Relaxed structures from a DFT study of a vacancy of C next to a vacancy of C in SiC (F-43m)

They can include metastable forms and reference structures, such as a clean host or a free molecule. Learned potentials proposed many of the starting structures, and made any amorphous part.

A periodic cell (C126Si128), relaxed in HSE06:
254
Lattice="-8.6976 8.6976 8.6976 8.6976 -8.6976 8.6976 8.6976 8.6976 -8.6976" pbc="T T T"
Si 8.661 6.495 -6.488
Si 6.538 8.687 -6.523
C 9.8 7.568 -5.473
C 5.439 7.614 -5.434
C 7.614 9.779 -5.44
Si 8.697 8.687 -4.364
Si 8.689 4.343 -4.326
Si 6.512 6.53 -4.338
Si 10.875 6.516 -4.348
Si 4.346 8.714 -4.339
C 3.262 3.26 -3.261
C 7.608 3.261 -3.255
C 11.959 3.264 -3.262
C 5.433 5.436 -3.259
C 9.783 5.437 -3.26
C 3.262 7.618 -3.258
C 7.608 7.614 -3.265
C 5.421 9.811 -3.247
C 3.23 12.022 -3.211
Si 8.707 2.182 -2.169
Si 13.052 2.172 -2.173
Si 2.176 4.344 -2.17
Si 6.519 4.348 -2.169
Si 10.876 4.351 -2.17
Si 4.344 6.527 -2.17
Si 8.694 6.527 -2.171
Si 2.174 8.706 -2.169
Si 6.513 8.714 -2.172
Si 4.325 10.92 -2.151
C 7.632 1.105 -1.088
C 11.963 1.087 -1.086
C 1.09 3.253 -1.086
C 5.435 3.26 -1.088
C 9.793 3.268 -1.086
C 3.26 5.435 -1.086
C 7.608 5.439 -1.088
C 1.088 7.613 -1.085
C 5.431 7.618 -1.089
C 3.254 9.798 -1.08
Si 8.704 0.006 0.002
Si 13.049 -0.002 0.002
Si 2.184 2.155 -0.011
Si 6.528 2.175 -0.002
Si 10.877 2.176 0.002
Si 0.002 4.341 0
Si 4.344 4.344 -0.003
Si 8.698 4.352 0.001
Si 2.172 6.523 0.002
Si 6.516 6.527 -0.002
Si 4.343 8.706 0
Si 2.166 10.874 0.008
C 7.624 -1.079 1.095
C 11.959 -1.082 1.092
C 1.105 1.052 1.069
C 5.445 1.09 1.085
C 9.791 1.091 1.089
C 14.145 1.077 1.09
C -1.082 3.25 1.089
C 3.26 3.253 1.083
C 7.611 3.264 1.084
C 11.965 3.26 1.088
C 1.085 5.433 1.089
C 5.427 5.436 1.078
C 9.784 5.439 1.085
C -1.086 7.608 1.085
C 3.259 7.613 1.086
C 7.602 7.617 1.081
C 1.081 9.785 1.093
C 5.425 9.797 1.088
C 3.233 11.95 1.119
C -1.1 11.957 1.107
C -1.05 16.266 1.071
Si 2.208 -0.078 2.089
Si 8.704 -2.17 2.183
Si 13.042 -2.17 2.178
Si 6.526 0.002 2.176
Si 10.874 0.012 2.185
Si 0.014 2.151 2.16
Si 4.348 2.16 2.166
Si 8.698 2.175 2.172
Si 13.051 2.178 2.184
Si -2.175 4.344 2.179
Si 2.174 4.341 2.172
Si 6.511 4.347 2.162
Si 10.873 4.351 2.174
Si -0.004 6.519 2.177
Si 4.346 6.523 2.171
Si 8.689 6.527 2.167
Si 2.174 8.695 2.177
Si 6.518 8.704 2.173
Si -0.008 10.858 2.182
Si 4.342 10.867 2.193
Si 2.167 13.009 2.212
C 3.256 1.048 3.231
C 7.587 5.436 3.238
C 3.246 14.141 3.238
C 7.633 -3.261 3.285
C 11.959 -3.259 3.264
C 5.443 -1.087 3.27
C 9.79 -1.08 3.27
C 7.613 1.09 3.264
C 11.957 1.106 3.279
C 1.085 3.25 3.255
C -3.271 3.272 3.277
C 5.43 3.256 3.257
C 9.78 3.264 3.255
C -1.095 5.435 3.268
C 3.262 5.433 3.26
C 1.089 7.608 3.26
C 5.43 7.612 3.258
C -1.09 9.783 3.263
C 3.259 9.778 3.273
C 1.066 11.957 3.274
C -1.098 14.113 3.272
Si 4.349 -0.006 4.341
Si 2.176 2.152 4.326
Si 6.518 2.172 4.346
Si -0.005 4.344 4.349
Si 4.35 4.343 4.346
Si 8.674 4.351 4.317
Si 2.175 6.519 4.348
Si 6.52 6.524 4.341
Si 0.004 8.695 4.347
Si -2.175 10.874 4.349
Si 4.349 13.04 4.343
Si 8.71 -4.351 4.361
Si 13.04 -4.349 4.353
Si 6.531 -2.174 4.351
Si 10.874 -2.171 4.355
Si 8.699 0.006 4.354
Si -2.18 2.182 4.354
Si 10.864 2.209 4.374
Si -4.368 4.371 4.375
Si -2.185 6.532 4.359
Si 4.35 8.692 4.355
Si 2.18 10.865 4.358
C 7.615 -5.442 5.441
C 5.432 -3.263 5.431
C 9.793 -3.262 5.445
C 3.258 -1.092 5.432
C 7.614 -1.086 5.441
C 1.084 1.077 5.424
C 5.432 1.084 5.434
C 9.783 1.099 5.447
C 3.259 3.25 5.424
C -1.103 3.272 5.444
C 7.606 3.261 5.432
C 1.087 5.432 5.432
C 5.44 5.435 5.439
C 9.723 5.447 5.365
C -1.077 7.614 5.43
C 3.262 7.606 5.438
C 7.601 7.61 5.428
C -3.253 9.79 5.427
C 1.088 9.786 5.437
C 5.438 9.782 5.44
C -3.29 5.46 5.464
Si 6.526 -4.355 6.522
Si 4.348 -2.177 6.522
Si 8.701 -2.175 6.526
Si 2.171 -0.002 6.52
Si 6.517 -0.005 6.522
Si -0.01 2.178 6.518
Si 4.347 2.172 6.517
Si 8.678 2.17 6.529
Si 2.173 4.343 6.515
Si 6.528 4.343 6.522
Si -2.201 4.371 6.542
Si 0.002 6.523 6.521
Si 4.349 6.521 6.524
Si 8.716 6.532 6.501
Si -4.352 6.643 6.526
Si -2.142 8.72 6.516
Si 2.177 8.696 6.525
Si 6.531 8.691 6.522
Si -4.346 10.866 6.52
Si 10.761 4.457 6.562
C 5.447 -5.448 7.612
C 3.265 -3.263 7.611
C 7.611 -3.265 7.609
C 1.081 -1.082 7.61
C 5.433 -1.092 7.609
C -1.105 1.106 7.612
C 3.26 1.087 7.606
C 7.598 1.081 7.613
C -3.313 3.324 7.642
C 1.086 3.26 7.604
C 5.436 3.264 7.61
C 9.752 3.252 7.639
C -1.083 5.441 7.613
C 3.26 5.435 7.606
C 7.634 5.444 7.626
C -7.526 7.526 7.564
C 1.089 7.611 7.61
C 5.439 7.606 7.613
C -3.191 7.661 7.602
C 7.641 9.746 7.615
C -5.425 9.774 7.599
Si -5.971 6.186 8.145
Si 6.545 -6.545 8.696
Si 4.356 -4.355 8.698
Si 2.173 -2.172 8.698
Si 6.524 -2.179 8.696
Si -0.011 0.012 8.695
Si 4.346 -0.002 8.694
Si 8.695 -0.003 8.698
Si -2.2 2.209 8.705
Si 2.172 2.176 8.692
Si 6.513 2.167 8.692
Si 8.66 4.312 8.705
Si 0 4.351 8.696
Si 4.344 4.351 8.693
Si -2.158 6.536 8.704
Si 2.174 6.525 8.698
Si 6.521 6.516 8.694
Si -8.613 8.62 8.663
Si -4.328 8.684 8.686
Si -4.389 4.457 8.808
C -5.39 7.526 9.7
C 5.439 -3.266 9.784
C 3.262 -1.086 9.782
C 1.085 1.091 9.778
C 5.434 1.088 9.783
C -1.081 3.264 9.789
C 3.26 3.268 9.776
C -3.191 5.447 9.846
C 1.089 5.439 9.785
C 5.434 5.437 9.786
Si 4.35 -2.175 10.87
Si 2.172 0.006 10.865
Si 6.525 -0.003 10.867
Si 0.002 2.175 10.871
Si 4.343 2.182 10.862
Si 6.5 4.343 10.88
Si -2.143 4.351 10.895
Si 2.173 4.352 10.871
Si -4.327 6.532 10.853
C 1.079 -1.079 11.945
C 5.441 -1.084 11.948
C 3.262 1.105 11.937
C 3.259 -3.257 11.955
C -1.09 1.09 11.956
C -3.259 3.261 11.963
C 1.09 3.264 11.958
C 5.429 3.261 11.961
Si 2.168 -2.162 13.03
Si -0.002 0.002 13.043
Si 4.355 0.023 13.013
Si 2.176 2.175 13.041
Si -2.172 2.172 13.051
C 3.269 -1.037 14.063
C 1.089 1.09 14.124
Si 2.185 -0.014 15.2
Si 0.008 2.16 15.221

A periodic cell (C126Si128, charge +2), relaxed in DD-r2SCAN (15.3% exact exchange):
254
Lattice="-8.6887 8.6887 8.6887 8.6887 -8.6887 8.6887 8.6887 8.6887 -8.6887" pbc="T T T"
Si 8.624 6.53 -6.453
Si 6.52 8.688 -6.51
C 9.789 7.572 -5.463
C 5.434 7.601 -5.432
C 7.603 9.772 -5.431
Si 8.684 4.339 -4.321
Si 6.503 6.522 -4.331
Si 10.86 6.512 -4.338
Si 4.341 8.687 -4.339
Si 8.682 8.688 -4.348
C 7.604 3.262 -3.254
C 5.429 5.429 -3.257
C 9.776 5.431 -3.258
C 3.256 7.6 -3.258
C 7.604 7.601 -3.262
C 5.423 9.777 -3.251
C 3.251 11.968 -3.213
Si 4.353 2.185 -2.181
Si 8.703 2.186 -2.168
Si 13.037 2.168 -2.169
Si 6.517 4.348 -2.167
Si 10.867 4.347 -2.166
Si 4.34 6.513 -2.168
Si 8.689 6.517 -2.167
Si 6.511 8.687 -2.169
Si 4.332 10.846 -2.161
C 7.628 1.115 -1.084
C 11.95 1.086 -1.085
C 14.126 3.248 -1.085
C 1.084 3.258 -1.085
C 5.434 3.265 -1.085
C 9.786 3.267 -1.083
C 3.255 5.429 -1.083
C 7.605 5.433 -1.084
C 5.429 7.6 -1.085
C 3.25 9.764 -1.078
C 7.589 9.782 -1.087
C 5.385 11.968 -1.08
C 1.065 11.923 -1.037
Si 4.389 0.037 -0.015
Si 8.693 0.009 -0.001
Si 13.034 0 0.003
Si 2.18 2.175 -0.008
Si 6.53 2.188 0
Si 10.866 2.174 0.003
Si 4.345 4.345 0.003
Si 8.696 4.35 0.003
Si 2.167 6.509 0.005
Si 6.517 6.514 0.003
Si 4.341 8.674 0.005
Si 2.156 10.812 0.016
Si 6.51 10.858 0.012
Si 4.34 12.954 0.097
C 7.602 -1.081 1.087
C 11.947 -1.083 1.088
C 1.1 1.069 1.072
C 5.445 1.108 1.092
C 9.779 1.089 1.09
C 14.128 1.08 1.09
C -1.086 3.252 1.092
C 3.257 3.258 1.088
C 7.612 3.267 1.092
C 11.952 3.257 1.09
C 1.078 5.427 1.094
C 5.434 5.429 1.092
C 9.779 5.434 1.09
C 3.256 7.595 1.091
C 7.6 7.604 1.087
C 1.074 9.757 1.098
C 5.419 9.775 1.088
C -1.096 11.938 1.107
C 3.209 11.923 1.106
C -1.054 16.26 1.071
Si 2.186 -0.039 2.113
Si 8.688 -2.169 2.168
Si 13.027 -2.171 2.171
Si 6.518 0.005 2.171
Si 10.859 0.003 2.176
Si 0.006 2.165 2.166
Si 4.346 2.175 2.171
Si 8.69 2.173 2.172
Si 13.035 2.177 2.182
Si -2.178 4.344 2.181
Si 2.17 4.342 2.176
Si 6.521 4.344 2.177
Si 10.866 4.347 2.172
Si -0.01 6.511 2.182
Si 4.345 6.51 2.178
Si 8.692 6.52 2.173
Si 2.169 8.67 2.18
Si 6.516 8.684 2.177
Si -0.012 10.838 2.183
Si 4.343 10.833 2.201
Si 2.144 12.993 2.208
C 5.426 -1.092 3.25
C 3.255 1.058 3.23
C 3.229 14.125 3.224
C 11.945 -3.256 3.255
C 9.773 -1.085 3.26
C 7.605 1.088 3.262
C 11.948 1.093 3.272
C -3.271 3.269 3.281
C 1.08 3.252 3.258
C 5.432 3.259 3.264
C 9.781 3.26 3.265
C -1.105 5.432 3.277
C 3.26 5.427 3.264
C 7.613 5.432 3.269
C 1.084 7.595 3.263
C 5.432 7.598 3.263
C -1.09 9.771 3.262
C 3.252 9.763 3.268
C 7.599 9.776 3.256
C 1.065 11.938 3.268
C 5.421 11.947 3.25
C -1.093 14.1 3.265
Si 13.027 -4.341 4.343
Si 6.51 -2.174 4.339
Si 10.857 -2.175 4.343
Si 4.341 -0.005 4.336
Si 8.683 -0.005 4.344
Si 2.171 2.16 4.329
Si 6.513 2.169 4.343
Si -0.009 4.344 4.35
Si 4.347 4.341 4.349
Si 8.693 4.334 4.342
Si 2.172 6.511 4.348
Si 0.004 8.686 4.343
Si -2.169 10.871 4.341
Si 6.517 10.858 4.347
Si 4.336 13.025 4.339
Si -2.18 2.178 4.351
Si 10.848 2.17 4.35
Si -4.357 4.373 4.367
Si -2.19 6.535 4.362
Si 6.521 6.515 4.35
Si 4.348 8.678 4.354
Si 2.177 10.85 4.357
C 7.597 -5.43 5.428
C 11.945 -5.424 5.427
C 5.418 -3.259 5.419
C 9.769 -3.259 5.427
C 3.254 -1.089 5.424
C 7.597 -1.09 5.428
C 1.082 1.08 5.421
C 5.428 1.082 5.426
C 9.772 1.086 5.442
C 3.257 3.248 5.423
C -1.109 3.269 5.442
C 7.61 3.258 5.439
C 1.083 5.427 5.431
C 5.441 5.429 5.442
C -1.079 7.611 5.428
C 3.259 7.598 5.435
C 7.611 7.597 5.435
C -3.247 9.794 5.419
C 1.087 9.776 5.432
C 5.434 9.77 5.433
C 3.258 11.947 5.427
C 9.805 5.44 5.454
C -3.317 5.469 5.489
Si 8.689 -6.513 6.515
Si 6.511 -4.348 6.514
Si 10.857 -4.344 6.516
Si 4.34 -2.174 6.516
Si 8.683 -2.179 6.515
Si 2.169 0 6.516
Si 6.506 -0.011 6.513
Si 10.855 -0.015 6.519
Si 8.659 2.144 6.518
Si -0.01 2.177 6.514
Si 4.341 2.168 6.512
Si 2.17 4.34 6.511
Si 6.521 4.337 6.524
Si 10.764 4.265 6.52
Si -2.195 4.373 6.528
Si 0.002 6.52 6.513
Si 4.345 6.515 6.52
Si 8.704 6.521 6.515
Si -4.354 6.725 6.526
Si -2.127 8.735 6.502
Si 2.175 8.687 6.52
Si 6.525 8.683 6.519
C 3.262 -3.258 7.604
C 7.596 -3.262 7.601
C 1.083 -1.083 7.603
C 5.426 -1.09 7.601
C 9.77 -1.093 7.604
C 3.256 1.086 7.599
C 7.592 1.074 7.609
C 1.081 3.257 7.597
C 5.433 3.258 7.603
C -1.09 5.436 7.602
C 3.257 5.43 7.599
C 7.636 5.437 7.631
C -7.531 7.56 7.553
C 1.085 7.605 7.603
C 5.436 7.6 7.607
C -3.178 7.686 7.599
C -5.419 9.782 7.591
Si -6.047 6.516 8.219
Si 6.531 -6.529 8.69
Si 4.35 -4.349 8.69
Si 8.685 -4.347 8.691
Si 2.174 -2.17 8.69
Si 6.512 -2.178 8.688
Si -0.004 0.003 8.691
Si 4.341 -0.001 8.686
Si 8.68 -0.019 8.691
Si 2.169 2.174 8.684
Si 6.503 2.161 8.684
Si 0 4.347 8.683
Si 4.338 4.347 8.682
Si 8.653 4.304 8.717
Si -2.158 6.541 8.668
Si 2.17 6.519 8.686
Si 6.51 6.512 8.689
Si -8.63 8.65 8.675
C -3.282 5.44 9.744
C -5.381 7.56 9.703
C 5.43 -3.262 9.777
C 3.258 -1.084 9.775
C 7.598 -1.093 9.776
C 1.082 1.089 9.771
C 5.428 1.087 9.773
C -1.093 3.26 9.768
C 3.255 3.267 9.763
C 1.082 5.434 9.77
C 5.43 5.431 9.773
Si 4.339 2.186 10.846
Si -4.343 6.521 10.846
Si 4.347 -2.168 10.858
Si 2.173 0.009 10.856
Si 6.517 -0.002 10.856
Si 0 2.173 10.859
Si -2.17 4.334 10.856
Si 2.169 4.35 10.854
Si 6.493 4.339 10.865
C 1.084 -1.081 11.947
C 5.432 -1.078 11.939
C 3.256 1.115 11.921
C 1.08 3.267 11.937
C 5.426 3.262 11.945
C -1.098 5.432 11.936
C 3.258 -3.253 11.95
Si 2.192 -2.148 13.019
Si 0.001 0.005 13.031
Si 4.359 0.046 12.988
Si 2.172 2.188 13.019
Si -0.005 4.344 13.028
C 3.262 -1.003 14.039
C 1.08 1.108 14.104
Si 2.187 0.037 15.16
C -1.058 1.058 16.294

A periodic cell (C126Si128, charge +1, net moment 1 μB), relaxed in DD-r2SCAN (15.3% exact exchange):
254
Lattice="-8.6887 8.6887 8.6887 8.6887 -8.6887 8.6887 8.6887 8.6887 -8.6887" pbc="T T T"
Si 8.639 6.503 -6.467
Si 6.525 8.683 -6.512
C 9.789 7.564 -5.465
C 5.432 7.605 -5.428
C 7.604 9.77 -5.432
Si 8.684 8.683 -4.354
Si 8.68 4.339 -4.32
Si 6.503 6.523 -4.331
Si 10.861 6.51 -4.339
Si 4.34 8.699 -4.335
C 3.257 3.26 -3.259
C 7.6 3.259 -3.251
C 11.947 3.259 -3.259
C 5.427 5.43 -3.255
C 9.773 5.431 -3.256
C 3.257 7.606 -3.254
C 7.6 7.605 -3.261
C 5.417 9.793 -3.245
C 3.235 11.997 -3.206
Si 8.7 2.182 -2.166
Si 13.038 2.169 -2.169
Si 2.171 4.342 -2.169
Si 6.513 4.346 -2.166
Si 10.865 4.347 -2.166
Si 4.339 6.518 -2.167
Si 8.685 6.52 -2.167
Si 2.169 8.688 -2.167
Si 6.507 8.699 -2.169
Si 4.324 10.884 -2.152
C 7.625 1.108 -1.085
C 11.95 1.086 -1.084
C 1.087 3.253 -1.084
C 5.431 3.26 -1.085
C 9.783 3.266 -1.083
C 3.255 5.43 -1.083
C 7.601 5.433 -1.085
C 1.084 7.602 -1.084
C 5.426 7.606 -1.085
C 3.249 9.78 -1.077
C 5.377 11.997 -1.063
C 1.058 11.936 -1.047
Si 8.695 0.007 0.002
Si 13.034 -0.001 0.003
Si 2.181 2.162 -0.009
Si 6.524 2.179 -0.001
Si 10.865 2.174 0.003
Si 0 4.339 0.001
Si 4.341 4.342 0.001
Si 8.691 4.348 0.002
Si 2.168 6.513 0.004
Si 6.512 6.518 0.001
Si 4.339 8.688 0.003
Si 2.159 10.842 0.012
C 7.611 -1.079 1.092
C 11.946 -1.081 1.091
C 1.103 1.057 1.069
C 5.441 1.095 1.087
C 9.779 1.09 1.09
C 14.129 1.077 1.09
C -1.083 3.248 1.09
C 3.256 3.253 1.085
C 7.606 3.263 1.087
C 11.952 3.257 1.089
C 1.081 5.427 1.09
C 5.426 5.43 1.084
C 9.775 5.434 1.087
C 3.255 7.602 1.088
C 7.595 7.608 1.083
C 1.077 9.769 1.095
C 5.418 9.783 1.088
C -1.1 11.941 1.108
C 3.219 11.935 1.114
C -1.052 16.253 1.072
Si 2.195 -0.064 2.097
Si 8.693 -2.168 2.177
Si 13.027 -2.169 2.175
Si 6.519 0.004 2.173
Si 10.86 0.009 2.181
Si 0.01 2.155 2.162
Si 4.344 2.165 2.167
Si 8.689 2.173 2.171
Si 13.036 2.177 2.182
Si -2.175 4.341 2.179
Si 2.17 4.339 2.172
Si 6.51 4.343 2.167
Si 10.863 4.347 2.172
Si -0.006 6.513 2.178
Si 4.342 6.514 2.173
Si 8.684 6.521 2.168
Si 2.17 8.68 2.177
Si 6.512 8.691 2.174
Si -0.011 10.843 2.182
Si 4.34 10.848 2.196
Si 2.155 12.994 2.214
C 3.254 1.048 3.226
C 7.593 5.432 3.25
C 3.237 14.126 3.233
C 7.611 -3.257 3.268
C 11.945 -3.255 3.259
C 5.432 -1.088 3.26
C 9.777 -1.081 3.265
C 7.604 1.089 3.262
C 11.945 1.102 3.276
C 1.082 3.248 3.255
C -3.269 3.269 3.277
C 5.427 3.255 3.258
C 9.774 3.261 3.257
C -1.098 5.43 3.27
C 3.259 5.427 3.26
C 1.086 7.599 3.259
C 5.427 7.602 3.258
C -1.089 9.772 3.261
C 3.253 9.768 3.269
C 1.064 11.941 3.272
C 5.428 11.947 3.258
C -1.098 14.099 3.27
Si 13.026 -4.343 4.347
Si 6.518 -2.173 4.345
Si 10.86 -2.17 4.349
Si 4.343 -0.006 4.337
Si 8.687 0.002 4.348
Si 2.171 2.153 4.324
Si 6.512 2.17 4.342
Si -0.007 4.341 4.347
Si 4.345 4.339 4.344
Si 8.676 4.342 4.325
Si 2.172 6.512 4.346
Si 6.516 6.516 4.342
Si 0.004 8.686 4.343
Si -2.172 10.866 4.344
Si 4.342 13.026 4.341
Si 8.693 -4.346 4.35
Si -2.18 2.18 4.351
Si 10.85 2.193 4.363
Si -4.361 4.371 4.369
Si -2.185 6.53 4.357
Si 4.346 8.682 4.352
Si 2.177 10.852 4.357
C 7.603 -5.434 5.434
C 5.423 -3.259 5.424
C 9.777 -3.258 5.435
C 3.254 -1.09 5.427
C 7.602 -1.086 5.433
C 1.081 1.077 5.42
C 5.426 1.083 5.428
C 9.772 1.094 5.443
C 3.256 3.246 5.42
C -1.106 3.269 5.441
C 7.602 3.259 5.432
C 1.085 5.427 5.428
C 5.436 5.429 5.437
C 9.749 5.441 5.397
C -1.077 7.608 5.426
C 3.259 7.599 5.434
C 7.601 7.6 5.429
C -3.249 9.785 5.421
C 1.087 9.776 5.433
C 5.433 9.771 5.434
C -3.299 5.462 5.47
Si 6.516 -4.349 6.516
Si 4.342 -2.174 6.517
Si 8.688 -2.175 6.518
Si 2.168 -0.001 6.515
Si 6.508 -0.007 6.515
Si -0.01 2.177 6.513
Si 4.341 2.169 6.511
Si 8.665 2.159 6.521
Si 2.17 4.339 6.509
Si 6.519 4.337 6.519
Si -2.197 4.371 6.533
Si 10.754 4.376 6.544
Si 0.002 6.518 6.514
Si 4.344 6.514 6.519
Si 8.703 6.521 6.501
Si -4.348 6.676 6.52
Si -2.134 8.721 6.506
Si 2.175 8.687 6.52
Si 6.524 8.682 6.518
Si -4.339 10.863 6.511
C 5.441 -5.442 7.605
C 3.262 -3.259 7.604
C 7.601 -3.262 7.602
C 1.081 -1.081 7.603
C 5.427 -1.09 7.602
C -1.104 1.102 7.604
C 3.256 1.086 7.599
C 7.591 1.079 7.607
C 1.083 3.257 7.597
C 5.431 3.259 7.603
C -1.085 5.436 7.605
C 3.256 5.43 7.599
C 7.628 5.438 7.623
C -7.516 7.526 7.554
C 1.087 7.604 7.603
C 5.434 7.599 7.606
C -3.183 7.666 7.597
C 7.635 9.737 7.607
C -5.419 9.77 7.591
Si -6.009 6.333 8.182
Si 6.536 -6.536 8.689
Si 4.351 -4.35 8.69
Si 2.171 -2.17 8.69
Si 6.515 -2.177 8.688
Si -0.009 0.009 8.689
Si 4.341 -0.002 8.686
Si 8.683 -0.009 8.691
Si -2.191 2.193 8.7
Si 2.169 2.174 8.684
Si 6.503 2.163 8.684
Si 0 4.347 8.686
Si 4.338 4.347 8.684
Si 8.646 4.306 8.706
Si -2.155 6.535 8.685
Si 2.171 6.519 8.689
Si 6.511 6.51 8.688
Si -8.614 8.624 8.666
Si -4.311 8.697 8.674
Si -4.373 4.376 8.795
C -5.382 7.527 9.688
C 5.432 -3.262 9.776
C 3.258 -1.084 9.774
C 7.601 -1.09 9.774
C 1.082 1.09 9.77
C 5.428 1.087 9.774
C -1.086 3.261 9.776
C 3.255 3.266 9.766
C -3.225 5.441 9.8
C 1.085 5.434 9.774
C 5.428 5.431 9.776
Si 4.338 2.182 10.849
Si -4.329 6.521 10.847
Si 4.346 -2.171 10.858
Si 2.17 0.007 10.854
Si 6.517 -0.002 10.856
Si 0 2.173 10.86
Si -2.153 4.342 10.873
Si 2.17 4.348 10.858
Si 6.491 4.339 10.869
C 3.256 -3.252 11.946
C 1.079 -1.079 11.938
C 5.434 -1.08 11.937
C -1.09 1.089 11.945
C 3.257 1.108 11.924
C 1.084 3.263 11.943
C 5.423 3.259 11.949
Si 2.176 -2.154 13.015
Si -0.001 0.004 13.03
Si 4.355 0.033 12.994
Si -2.17 2.17 13.038
Si 2.173 2.179 13.025
C 3.264 -1.022 14.044
C 1.084 1.095 14.108
Si 2.187 0.008 15.172
Si 0.005 2.165 15.205
